Relaxed structures from a DFT study of the 180° domain wall on (10-10) in wurtzite Al0.917Yb0.083N

They can include metastable forms and reference structures, such as a clean host or a free molecule. Learned potentials proposed many of the starting structures, and made any amorphous part.

The alloy with the wall at one place (Al99N108Yb9), relaxed in r2SCAN+rVV10:
216
Lattice="10.0432 0 -0.0152 0 9.4708 -0.0013 -0.0378 1.5768 24.6457" pbc="T T T"
N 2.909 2.047 0.843
Al 4.712 5.511 0.938
N 7.7 5.463 0.883
Al 9.629 5.464 0.934
N 2.817 5.653 0.872
N 7.769 8.584 0.878
Al 9.697 8.603 0.928
Al 4.776 2.223 0.953
Al 9.634 2.27 1.009
N 2.74 8.588 0.975
Al 4.664 8.579 0.984
N 7.72 2.272 1.239
N 0.27 0.699 1.824
Al 2.164 0.654 1.809
Yb 2.235 3.841 1.781
N 0.083 3.887 1.826
N 5.193 3.883 1.843
N 0.222 7.025 1.832
Al 7.18 7.039 1.799
Al 2.133 7.063 1.833
Al 7.186 0.596 1.863
N 5.294 0.658 1.869
Al 7.154 3.946 1.869
N 5.292 7.035 1.856
N 7.887 0.437 3.565
Al 9.745 0.638 3.626
Al 9.675 3.936 3.644
N 7.804 4.101 3.607
Al 4.659 7.017 3.646
N 7.775 7.035 3.598
Al 9.677 7.028 3.638
N 2.695 0.698 3.652
Al 4.602 0.683 3.652
Al 4.63 3.895 3.708
N 2.75 7.023 3.651
N 2.757 3.883 3.868
Yb 7.246 2.233 4.505
N 0.176 2.289 4.539
N 5.069 2.281 4.534
Al 7.176 5.551 4.543
N 5.255 8.58 4.527
Al 2.129 2.273 4.6
N 0.261 5.477 4.559
Al 2.148 5.483 4.601
N 5.254 5.467 4.585
Al 7.183 8.526 4.555
N 0.27 8.568 4.58
Al 2.162 8.584 4.572
Al 4.551 2.28 6.339
N 7.849 5.643 6.284
Al 4.68 8.585 6.328
N 2.64 2.249 6.427
Al 9.769 2.257 6.404
N 2.704 5.487 6.398
Al 4.601 5.465 6.382
Al 9.726 5.504 6.35
N 2.767 8.603 6.382
N 7.779 8.582 6.376
Al 9.684 8.584 6.359
N 7.932 2.135 6.508
N 5.333 0.717 7.06
Al 7.22 0.648 7.29
N 0.222 0.655 7.303
Al 2.102 0.664 7.308
N 0.197 3.897 7.306
Al 2.143 3.893 7.284
N 5.03 3.856 7.288
Al 2.157 7.043 7.294
N 5.263 7.022 7.296
N 0.258 7.051 7.304
Al 7.185 7.061 7.297
Yb 7.221 3.907 7.385
N 2.575 0.681 9.135
Yb 4.755 0.694 9.133
Al 9.676 0.675 9.101
N 2.689 3.889 9.092
Al 4.597 3.905 9.145
N 2.764 7.012 9.077
Al 4.679 6.968 9.123
N 7.788 6.979 9.118
Al 9.691 7.015 9.087
N 7.702 0.675 9.168
Al 9.753 3.887 9.168
N 7.901 3.897 9.412
N 0.205 2.242 10.006
Al 2.1 2.318 9.969
N 5.258 5.429 10.039
N 0.278 5.497 10.008
Al 2.167 5.469 10.018
Al 2.096 8.53 9.995
Al 7.244 2.313 10.122
N 5.381 2.495 10.103
Al 7.176 5.459 10.119
N 5.373 8.376 10.125
Al 7.232 8.521 10.078
N 0.18 8.576 10.059
N 2.871 2.499 11.658
N 2.817 8.366 11.714
Al 9.659 2.248 11.802
Al 4.729 2.396 11.844
N 2.778 5.454 11.829
Al 9.686 5.47 11.779
Al 4.691 8.468 11.846
N 7.758 2.255 11.936
Al 4.67 5.438 11.874
N 7.784 5.471 11.918
N 7.758 8.576 11.908
Al 9.659 8.589 11.886
N 0.265 3.859 12.478
Al 2.178 3.897 12.633
Al 2.152 6.964 12.724
Yb 2.368 10.192 12.72
N 5.122 10.161 12.708
N 5.302 3.901 12.785
Al 7.207 3.873 12.763
N 0.223 7.005 12.754
N 5.253 6.976 12.784
Al 7.17 7.012 12.795
N 0.129 10.178 12.791
Al 7.152 10.151 12.762
N 2.353 3.81 14.528
Yb 0.11 3.833 14.624
N 2.244 7.012 14.645
Al 5.278 10.141 14.64
N 7.179 10.138 14.647
N 7.356 3.847 14.679
Al 5.335 3.854 14.658
Al 5.299 7.019 14.66
N 7.21 7.031 14.681
Al 0.303 7.053 14.667
Al 0.283 10.119 14.705
N 2.193 10.179 14.84
Al 2.833 5.382 15.45
N 4.742 2.255 15.497
N 4.748 5.441 15.51
N 4.7 8.581 15.547
Al 7.831 8.588 15.517
N 9.718 8.575 15.521
Al 7.771 2.199 15.578
Al 2.828 2.289 15.562
Al 7.795 5.494 15.568
N 9.645 5.643 15.618
Al 2.795 8.593 15.568
N 9.63 2.051 15.673
N 2.098 5.239 17.182
Al 5.29 2.251 17.312
Al 5.358 5.428 17.306
Al 5.365 8.594 17.346
N 7.272 8.596 17.333
N 2.119 8.715 17.307
Al 0.28 2.207 17.413
N 2.182 2.253 17.366
N 7.189 2.268 17.384
Al 0.238 5.427 17.365
N 7.256 5.409 17.38
Al 0.239 8.614 17.364
N 4.625 3.855 18.024
Al 2.738 3.812 18.191
N 9.759 3.827 18.249
N 4.704 10.154 18.246
Al 7.862 3.831 18.256
Yb 2.729 6.955 18.313
N 4.91 7.004 18.259
Al 7.829 7.016 18.256
N 9.791 7.012 18.31
N 9.707 10.146 18.314
Al 2.777 10.18 18.254
Al 7.812 10.16 18.257
N 7.204 10.148 20.036
N 7.408 3.848 20.093
Al 0.278 3.851 20.102
N 2.252 3.872 20.087
Yb 5.223 3.854 20.087
N 7.272 7.027 20.059
Al 5.359 7.059 20.105
Al 0.275 10.138 20.114
N 2.173 10.132 20.067
Al 5.288 10.117 20.073
Al 0.23 7.031 20.188
N 2.083 7.038 20.357
Al 7.872 2.212 20.939
Al 2.722 2.215 20.991
N 9.783 2.26 21.002
N 9.772 5.415 21.038
Al 7.88 5.471 20.957
Al 2.79 8.616 21.048
N 4.71 8.588 20.992
Al 7.801 8.605 20.98
N 9.691 8.612 21.025
N 4.585 2.064 21.063
Al 2.719 5.47 21.101
N 4.588 5.644 21.068
N 7.136 2.043 22.645
N 7.137 5.652 22.655
Al 5.265 2.134 22.787
N 2.195 2.264 22.809
Al 5.271 5.56 22.79
Al 0.284 8.598 22.836
N 2.179 8.635 22.832
Al 5.303 8.606 22.819
N 7.195 8.599 22.776
Al 0.291 2.288 22.862
Al 0.29 5.417 22.9
N 2.211 5.412 22.932
N 4.894 3.849 23.646
Al 7.788 7.07 23.636
Al 7.817 10.115 23.64
Al 2.865 3.794 23.661
Yb 7.518 3.846 23.718
N 9.724 7.025 23.687
Al 2.802 7.079 23.676
N 4.72 7.061 23.707
N 4.681 10.131 23.747
Al 2.761 10.172 23.731
N 9.745 10.171 23.683
N 9.766 3.845 23.762

The alloy with the wall at one place (Al99N108Yb9), relaxed in r2SCAN+rVV10:
216
Lattice="10.0432 0 0.0152 0 9.4708 -0.0007 0.0366 1.5783 24.655" pbc="T T T"
N 2.638 8.563 0.923
N 7.697 8.589 0.915
Yb 9.942 8.59 0.926
N 2.776 2.305 0.972
Al 4.696 2.298 0.963
N 7.791 2.28 0.976
Al 9.723 2.317 0.999
Al 4.733 5.411 0.974
N 7.811 5.426 0.951
Al 9.73 5.388 1
Al 4.676 8.586 0.959
N 2.846 5.429 1.147
Al 2.232 0.726 1.846
N 5.274 0.714 1.783
Al 7.173 0.694 1.798
N 5.324 3.845 1.847
Al 7.208 3.853 1.825
N 5.281 6.999 1.811
Al 7.192 7.013 1.81
N 0.275 3.853 1.86
Al 2.186 3.871 1.88
Al 2.232 6.959 1.949
N 0.364 0.913 1.985
N 0.362 6.797 1.974
N 2.889 0.479 3.572
Al 4.757 0.655 3.592
N 7.764 0.71 3.624
N 7.758 3.866 3.636
N 2.858 4.001 3.622
Al 4.716 6.99 3.628
N 7.826 6.983 3.627
Al 9.654 0.746 3.706
Al 4.732 3.889 3.662
Al 9.667 3.866 3.687
Al 9.719 6.95 3.715
N 2.81 7.016 3.742
N 5.414 8.562 4.34
Al 7.193 2.286 4.547
Al 7.209 5.433 4.544
N 0.211 8.595 4.544
Al 7.269 8.574 4.499
Yb 2.249 2.234 4.624
N 0.077 2.305 4.617
N 5.221 2.258 4.595
N 0.282 5.4 4.605
N 5.306 5.448 4.591
Al 2.2 5.453 4.589
Al 2.134 8.551 4.563
N 7.821 5.398 6.326
N 7.757 2.318 6.352
Al 9.651 2.311 6.436
N 2.782 5.426 6.406
Al 4.705 5.397 6.422
Al 9.718 5.407 6.404
N 2.584 8.612 6.408
Yb 4.769 8.597 6.386
N 7.741 8.592 6.39
Al 9.714 8.595 6.405
Al 4.739 2.317 6.502
N 2.858 2.276 6.679
N 0.242 0.724 7.278
Al 7.23 0.78 7.287
N 0.267 3.861 7.322
N 5.31 3.88 7.334
Al 7.202 3.874 7.28
Al 7.24 6.92 7.266
N 0.247 6.994 7.269
Al 2.141 6.993 7.284
Al 2.142 0.701 7.387
Al 2.186 3.883 7.368
N 5.359 6.831 7.433
N 5.366 0.862 7.475
N 7.892 0.922 9.005
N 7.895 6.782 8.992
Al 9.737 0.783 9.098
N 2.799 3.901 9.144
Al 4.69 3.867 9.149
N 7.804 3.868 9.085
Al 9.7 3.875 9.147
Al 9.745 6.921 9.091
N 2.752 7.002 9.09
N 2.736 0.68 9.21
Al 4.676 0.725 9.233
Al 4.677 6.99 9.194
N 0.255 2.311 9.982
Al 2.168 2.345 9.976
Al 7.217 2.341 9.958
N 0.295 5.419 10.023
Al 2.211 5.439 10.032
N 5.257 5.422 10.046
Al 7.187 5.383 9.961
Al 2.111 8.534 9.973
N 0.088 8.588 9.974
Yb 7.465 8.585 10.034
N 5.28 2.313 10.051
N 5.215 8.585 10.088
N 2.218 2.494 11.818
N 7.319 5.424 11.845
N 2.146 8.362 11.802
Al 0.325 2.346 11.88
Al 5.459 2.313 11.921
N 7.391 2.309 11.85
Al 0.376 5.431 11.924
N 2.299 5.431 11.924
Al 5.39 5.435 11.92
Al 0.275 8.534 11.911
Al 5.435 8.583 11.985
N 7.353 8.586 12.2
Yb 2.799 10.161 12.745
Al 2.901 3.903 12.785
N 4.813 3.861 12.801
Al 7.912 3.883 12.762
N 9.799 3.882 12.818
Al 7.9 6.911 12.822
Al 2.877 6.964 12.769
N 4.768 7.007 12.783
N 9.794 6.973 12.847
N 4.952 10.205 12.782
N 9.894 10.189 12.824
Al 7.933 10.257 12.828
N 7.197 6.748 14.524
N 7.283 0.949 14.568
Al 0.379 3.867 14.607
N 2.285 3.861 14.603
Al 5.412 3.857 14.606
N 7.317 3.88 14.562
Al 5.338 6.945 14.592
Al 0.438 6.995 14.622
N 2.347 7.01 14.616
Al 5.412 10.258 14.605
Al 0.401 10.196 14.684
N 2.272 10.193 14.83
N 4.778 2.314 15.523
Al 7.914 2.397 15.505
Al 2.883 5.416 15.526
N 4.776 5.386 15.506
Al 7.904 5.374 15.523
N 9.828 5.436 15.532
Yb 7.82 8.545 15.465
N 4.873 8.62 15.463
Al 2.888 2.322 15.56
N 9.832 2.312 15.556
Al 2.911 8.59 15.56
N 9.996 8.573 15.551
N 7.232 2.495 17.241
Al 0.44 2.309 17.338
Al 5.361 2.348 17.33
Al 0.374 5.421 17.324
N 2.264 5.413 17.327
Al 5.401 5.421 17.292
Al 0.486 8.594 17.347
Al 5.317 8.567 17.322
N 2.346 2.325 17.36
N 7.329 5.446 17.354
N 2.378 8.594 17.378
N 7.167 8.4 17.487
N 4.69 6.972 18.032
Al 2.846 6.979 18.22
N 9.893 7.012 18.247
N 10.022 10.181 18.245
Al 2.901 3.881 18.257
N 4.805 3.896 18.288
Al 7.902 3.906 18.259
N 9.818 3.86 18.254
Al 7.975 6.955 18.297
Al 2.912 10.207 18.251
N 4.872 10.197 18.285
Yb 7.841 10.214 18.33
N 2.283 3.83 20.032
Al 0.385 3.852 20.038
N 2.332 10.225 20.045
Al 5.402 3.821 20.112
N 7.327 3.843 20.095
Al 0.396 6.995 20.063
N 2.366 7.001 20.099
Yb 5.345 7.016 20.075
N 7.522 6.983 20.132
Al 0.442 10.196 20.061
Al 5.36 10.22 20.189
N 7.241 10.173 20.381
N 9.861 8.594 20.916
Al 2.896 2.303 20.987
N 4.79 2.307 21.034
N 9.834 2.301 20.952
Al 2.867 5.337 20.984
Al 7.976 5.399 21.013
N 9.868 5.409 20.987
Al 2.859 8.679 20.966
Al 7.918 2.3 21.077
N 4.753 5.251 21.128
Al 7.964 8.578 21.055
N 4.722 8.761 21.145
Al 0.398 2.301 22.743
N 2.21 5.201 22.715
Al 0.344 8.646 22.702
N 2.192 8.822 22.686
N 2.303 2.288 22.81
Al 5.405 2.295 22.848
Al 0.359 5.353 22.789
N 7.379 5.414 22.834
N 7.293 2.318 22.866
Al 5.455 5.392 22.875
Al 5.44 8.613 22.886
N 7.348 8.556 22.854
N 9.75 10.202 23.451
Al 2.914 3.812 23.705
N 4.843 3.848 23.744
Al 7.928 3.843 23.742
N 9.841 3.818 23.735
Yb 2.716 7.021 23.69
N 4.958 6.997 23.735
Al 7.942 6.998 23.717
N 9.963 7.017 23.706
Al 2.906 10.215 23.656
N 4.827 10.187 23.739
Al 7.876 10.184 23.671

The alloy with the wall at one place (Al99N108Yb9), relaxed in r2SCAN+rVV10:
216
Lattice="10.0433 0 0 0 9.4708 0 0.0738 1.5766 24.655" pbc="T T T"
N 2.63 8.564 0.918
N 7.691 8.59 0.919
Yb 9.933 8.593 0.918
N 2.768 2.306 0.968
Al 4.69 2.3 0.956
N 7.785 2.281 0.98
Al 9.716 2.318 0.992
Al 4.726 5.412 0.966
N 7.805 5.427 0.955
Al 9.722 5.39 0.993
Al 4.67 8.587 0.954
N 2.837 5.431 1.141
Al 2.225 0.726 1.842
N 5.266 0.716 1.773
Al 7.164 0.696 1.8
N 5.318 3.847 1.835
Al 7.201 3.854 1.83
N 5.272 6.999 1.801
Al 7.183 7.014 1.811
N 0.265 3.854 1.872
Al 2.175 3.874 1.873
Al 2.222 6.961 1.944
N 0.357 0.915 1.997
N 0.353 6.8 1.984
N 2.881 0.478 3.568
Al 4.75 0.66 3.581
N 7.752 0.713 3.628
Al 4.722 3.89 3.645
N 7.749 3.866 3.646
N 2.845 4.004 3.613
Al 4.707 6.99 3.615
N 7.814 6.983 3.631
Al 9.64 0.747 3.704
Al 9.655 3.867 3.691
N 2.797 7.019 3.736
Al 9.705 6.952 3.711
N 5.409 8.562 4.316
Al 7.196 5.434 4.547
Al 2.106 8.554 4.547
Al 7.258 8.575 4.498
Yb 2.226 2.237 4.603
N 0.058 2.301 4.639
N 5.212 2.267 4.574
Al 7.183 2.287 4.554
N 0.263 5.406 4.622
N 5.295 5.445 4.569
Al 2.177 5.454 4.573
N 0.189 8.597 4.562
N 7.814 5.407 6.34
Yb 4.716 8.598 6.346
N 7.757 2.312 6.37
N 2.762 5.426 6.383
Al 4.671 5.389 6.39
Al 9.701 5.414 6.423
N 2.545 8.615 6.391
N 7.735 8.594 6.394
Al 9.695 8.599 6.431
Al 4.707 2.333 6.47
Al 9.641 2.302 6.46
N 2.84 2.285 6.658
Al 7.208 6.931 7.237
Al 2.133 6.992 7.247
N 0.204 0.722 7.331
Al 7.206 0.772 7.263
N 0.244 3.86 7.312
Al 2.184 3.888 7.324
N 5.291 3.885 7.286
Al 7.2 3.875 7.261
N 5.299 6.833 7.337
N 0.207 6.998 7.301
Al 2.142 0.708 7.354
N 5.318 0.864 7.366
N 7.298 0.895 9.111
N 7.293 6.811 9.081
N 2.343 6.991 9.123
Al 0.388 0.717 9.234
N 2.325 0.699 9.236
Al 5.393 0.789 9.211
Al 0.376 3.872 9.205
N 2.287 3.91 9.181
Al 5.396 3.873 9.184
N 7.326 3.864 9.152
Al 5.391 6.92 9.186
Al 0.411 6.998 9.197
Al 2.887 2.347 10.018
Al 7.934 2.347 10.025
Al 7.936 5.381 10.029
Al 2.92 8.544 10.023
N 4.786 2.326 10.092
N 9.823 2.299 10.063
Al 2.887 5.441 10.067
N 4.779 5.408 10.098
N 9.84 5.44 10.087
N 4.907 8.586 10.07
Yb 7.828 8.581 10.091
N 9.976 8.583 10.075
N 7.374 2.312 11.842
N 2.212 2.504 11.761
N 7.322 5.424 11.826
N 2.273 8.39 11.783
Al 5.46 2.315 11.873
Al 0.35 2.351 11.87
Al 0.392 5.435 11.902
N 2.291 5.442 11.884
Al 5.411 5.427 11.882
Al 0.401 8.535 11.897
Al 5.426 8.584 11.967
N 7.31 8.586 12.192
Al 2.894 3.909 12.772
N 4.82 3.859 12.788
Al 7.91 3.883 12.778
N 9.809 3.885 12.808
Al 7.912 6.923 12.82
Al 2.901 6.96 12.779
N 4.793 6.991 12.776
N 9.829 6.992 12.825
Yb 2.803 10.201 12.781
N 4.957 10.214 12.771
N 9.93 10.183 12.811
Al 7.937 10.25 12.828
N 7.218 6.749 14.522
N 7.297 0.946 14.566
Al 0.383 3.866 14.607
N 2.292 3.857 14.594
Al 5.412 3.855 14.594
N 7.319 3.88 14.568
Al 5.355 6.94 14.582
Al 0.443 6.995 14.622
N 2.355 7.007 14.617
Al 5.424 10.258 14.594
Al 0.402 10.193 14.693
N 2.272 10.191 14.856
N 4.784 2.311 15.519
N 9.836 2.313 15.545
Al 7.92 2.396 15.508
Al 2.892 5.413 15.525
N 4.785 5.385 15.502
Al 7.912 5.373 15.526
N 9.836 5.436 15.519
Yb 7.825 8.544 15.476
N 4.885 8.617 15.457
N 9.998 8.569 15.543
Al 2.895 2.323 15.568
Al 2.922 8.585 15.565
N 7.236 2.493 17.243
Al 0.443 2.309 17.341
Al 5.364 2.346 17.328
Al 0.378 5.42 17.325
N 2.269 5.41 17.325
Al 5.406 5.42 17.289
Al 5.319 8.566 17.321
N 2.349 2.327 17.365
N 7.333 5.446 17.355
Al 0.491 8.591 17.351
N 2.383 8.59 17.381
N 7.169 8.399 17.494
N 4.693 6.97 18.03
N 9.82 3.86 18.242
Al 2.849 6.976 18.22
N 9.896 7.01 18.235
N 10.025 10.18 18.232
Al 2.904 3.881 18.259
N 4.808 3.895 18.285
Al 7.904 3.905 18.261
Al 7.979 6.953 18.302
Al 2.914 10.206 18.251
N 4.874 10.196 18.283
Yb 7.845 10.214 18.335
N 2.283 3.83 20.032
Al 0.385 3.852 20.041
N 2.332 10.225 20.045
Al 5.402 3.821 20.111
N 7.328 3.843 20.096
Al 0.396 6.994 20.067
N 2.366 6.999 20.1
Yb 5.346 7.016 20.073
N 7.523 6.982 20.135
Al 0.442 10.195 20.063
Al 5.359 10.22 20.188
N 7.24 10.173 20.385
N 9.832 2.301 20.939
N 9.859 8.594 20.903
Al 2.895 2.303 20.986
N 4.788 2.307 21.032
Al 2.867 5.336 20.984
Al 7.974 5.397 21.016
N 9.866 5.408 20.975
Al 2.859 8.679 20.965
Al 7.916 2.3 21.08
N 4.752 5.251 21.126
Al 7.962 8.578 21.058
N 4.721 8.76 21.142
Al 0.394 2.301 22.746
N 2.205 5.2 22.713
Al 0.34 8.647 22.705
N 2.187 8.823 22.683
N 2.299 2.288 22.808
Al 5.402 2.295 22.846
Al 0.355 5.352 22.793
N 7.377 5.414 22.837
N 7.29 2.319 22.868
Al 5.452 5.391 22.872
Al 5.437 8.613 22.884
N 7.345 8.556 22.857
N 9.747 10.202 23.441
Al 2.908 3.812 23.702
N 4.837 3.848 23.739
Al 7.924 3.844 23.747
N 9.838 3.817 23.726
Yb 2.712 7.022 23.685
N 4.952 6.996 23.729
Al 7.938 6.998 23.721
N 9.96 7.017 23.697
Al 2.9 10.215 23.654
N 4.822 10.187 23.735
Al 7.872 10.184 23.674

The alloy with the wall at one place (Al99N108Yb9), relaxed in r2SCAN+rVV10:
216
Lattice="10.0433 0 0 0 9.4708 0 0.0738 1.5766 24.655" pbc="T T T"
N 2.65 8.563 0.925
N 7.71 8.589 0.92
Yb 9.953 8.591 0.918
N 2.789 2.305 0.975
Al 4.71 2.298 0.964
N 7.803 2.281 0.98
Al 9.734 2.318 0.99
Al 4.746 5.412 0.974
N 7.823 5.427 0.956
Al 9.741 5.389 0.992
Al 4.688 8.587 0.96
N 2.858 5.431 1.149
Al 2.245 0.726 1.849
N 5.287 0.714 1.783
Al 7.186 0.695 1.803
N 5.338 3.846 1.844
Al 7.221 3.854 1.831
N 5.294 7 1.811
Al 7.205 7.014 1.815
N 0.287 3.853 1.868
Al 2.198 3.873 1.881
N 0.376 0.914 1.993
N 0.374 6.797 1.982
Al 2.244 6.96 1.951
N 2.905 0.479 3.573
Al 4.772 0.656 3.591
N 7.778 0.711 3.63
N 7.774 3.866 3.644
N 2.872 4.003 3.621
Al 4.729 6.992 3.626
N 7.84 6.984 3.633
Al 9.668 0.746 3.699
Al 4.747 3.89 3.656
Al 9.682 3.867 3.683
N 2.823 7.018 3.742
Al 9.733 6.952 3.709
N 5.428 8.562 4.341
Al 7.283 8.575 4.505
Yb 2.262 2.235 4.619
N 0.09 2.304 4.63
N 5.24 2.262 4.587
Al 7.211 2.287 4.556
N 0.295 5.402 4.618
N 5.323 5.448 4.582
Al 7.226 5.434 4.553
Al 2.213 5.455 4.588
N 0.224 8.597 4.555
Al 2.148 8.553 4.566
N 7.84 5.401 6.338
N 7.777 2.318 6.365
Al 9.668 2.308 6.437
N 2.795 5.43 6.399
Al 4.718 5.395 6.403
Al 9.733 5.409 6.407
N 2.595 8.614 6.41
Yb 4.782 8.596 6.384
N 7.756 8.594 6.394
Al 9.726 8.598 6.404
Al 4.757 2.322 6.482
N 2.876 2.277 6.67
N 0.249 0.723 7.309
Al 7.262 0.779 7.302
N 0.284 3.858 7.339
N 5.329 3.883 7.319
Al 7.224 3.876 7.292
Al 7.266 6.925 7.279
N 0.251 7.001 7.292
Al 2.144 6.994 7.285
Al 2.149 0.706 7.389
N 5.394 0.871 7.449
Al 2.204 3.885 7.363
N 5.38 6.82 7.412
N 7.919 0.897 9.037
N 7.907 6.818 9.02
Al 9.778 0.763 9.137
N 2.808 3.914 9.128
Al 4.714 3.877 9.119
N 7.825 3.869 9.1
N 2.743 6.99 9.079
Al 4.668 6.96 9.141
Al 9.769 6.956 9.116
N 2.735 0.698 9.198
Al 4.668 0.75 9.172
Al 9.733 3.869 9.151
N 5.322 2.314 10.027
Al 7.227 2.337 9.987
Al 2.2 2.358 10.009
Al 2.205 5.439 10.05
Al 7.214 5.392 9.998
Al 2.156 8.538 10.01
N 5.168 8.585 9.987
N 0.303 2.312 10.068
N 0.31 5.425 10.06
N 5.297 5.423 10.062
N 0.179 8.589 10.074
Yb 7.344 8.59 10.063
N 2.88 2.537 11.727
N 2.812 8.368 11.736
N 7.797 2.292 11.811
Al 4.74 2.387 11.805
N 7.833 5.442 11.799
Al 4.676 8.514 11.797
Al 9.716 2.28 11.884
N 2.8 5.433 11.86
Al 4.694 5.419 11.861
Al 9.731 5.446 11.865
Al 9.748 8.603 11.998
N 7.855 8.6 12.193
N 0.242 3.867 12.747
Al 2.178 3.914 12.725
N 5.344 3.883 12.738
Al 7.259 3.883 12.715
Al 7.189 6.933 12.75
Al 2.221 6.954 12.736
N 5.272 6.998 12.698
N 5.12 10.181 12.687
Al 7.156 10.255 12.748
N 0.299 6.989 12.781
N 0.229 10.209 12.824
Yb 2.462 10.199 12.759
N 7.162 0.969 14.567
Al 0.348 3.857 14.645
N 2.269 3.856 14.632
Al 5.429 3.859 14.625
N 7.361 3.89 14.595
N 7.203 6.762 14.569
Al 5.318 6.95 14.604
N 2.377 7.003 14.646
Al 5.296 10.253 14.624
Al 0.453 6.99 14.673
Al 0.43 10.2 14.718
N 2.323 10.194 14.897
Yb 7.843 8.584 15.401
N 4.758 2.337 15.529
Al 7.9 2.381 15.49
Al 2.894 5.404 15.523
N 4.778 5.381 15.499
Al 7.922 5.388 15.53
N 9.831 5.438 15.532
N 4.844 8.608 15.464
N 10.011 8.576 15.547
Al 2.886 2.342 15.585
N 9.814 2.291 15.557
Al 2.915 8.574 15.584
N 7.235 2.487 17.24
Al 5.366 2.347 17.334
Al 0.385 5.418 17.34
N 2.274 5.409 17.332
Al 5.411 5.418 17.291
Al 5.336 8.561 17.312
Al 0.438 2.304 17.356
N 2.341 2.328 17.382
N 7.333 5.441 17.358
N 7.19 8.399 17.439
Al 0.487 8.589 17.365
N 2.376 8.584 17.399
N 4.703 6.971 18.029
N 9.821 3.858 18.247
Al 2.857 6.974 18.227
N 9.897 7.007 18.239
N 10.022 10.177 18.242
Al 2.905 3.881 18.268
N 4.81 3.894 18.29
Al 7.904 3.901 18.258
Al 7.978 6.958 18.283
Al 2.916 10.202 18.255
N 4.881 10.19 18.28
Yb 7.841 10.204 18.324
N 2.289 3.83 20.042
Al 0.391 3.851 20.046
Al 5.41 3.82 20.115
N 7.334 3.842 20.096
Al 0.403 6.993 20.069
N 2.376 6.997 20.107
Yb 5.349 7.013 20.076
N 7.527 6.987 20.125
Al 0.447 10.194 20.069
N 2.339 10.223 20.051
Al 5.367 10.218 20.189
N 7.248 10.171 20.38
N 9.841 2.3 20.944
N 9.869 8.591 20.908
Al 2.904 2.301 20.991
N 4.797 2.305 21.034
Al 2.876 5.335 20.992
Al 7.981 5.401 21.011
N 9.874 5.409 20.977
Al 2.868 8.678 20.971
Al 7.925 2.298 21.078
N 4.761 5.249 21.132
Al 7.971 8.577 21.056
N 4.73 8.759 21.146
Al 0.407 2.301 22.749
N 2.218 5.2 22.722
Al 0.353 8.645 22.708
N 2.201 8.822 22.69
N 2.312 2.288 22.815
Al 5.415 2.294 22.849
Al 0.367 5.352 22.795
N 7.39 5.415 22.835
N 7.304 2.317 22.868
Al 5.465 5.391 22.877
Al 5.451 8.613 22.887
N 7.358 8.556 22.857
N 9.761 10.201 23.442
Al 2.924 3.811 23.709
N 4.853 3.847 23.745
Al 7.938 3.843 23.745
N 9.851 3.817 23.725
Yb 2.727 7.021 23.693
N 4.969 6.996 23.736
Al 7.953 6.998 23.722
N 9.973 7.016 23.698
Al 2.916 10.214 23.659
N 4.838 10.186 23.74
Al 7.887 10.183 23.675
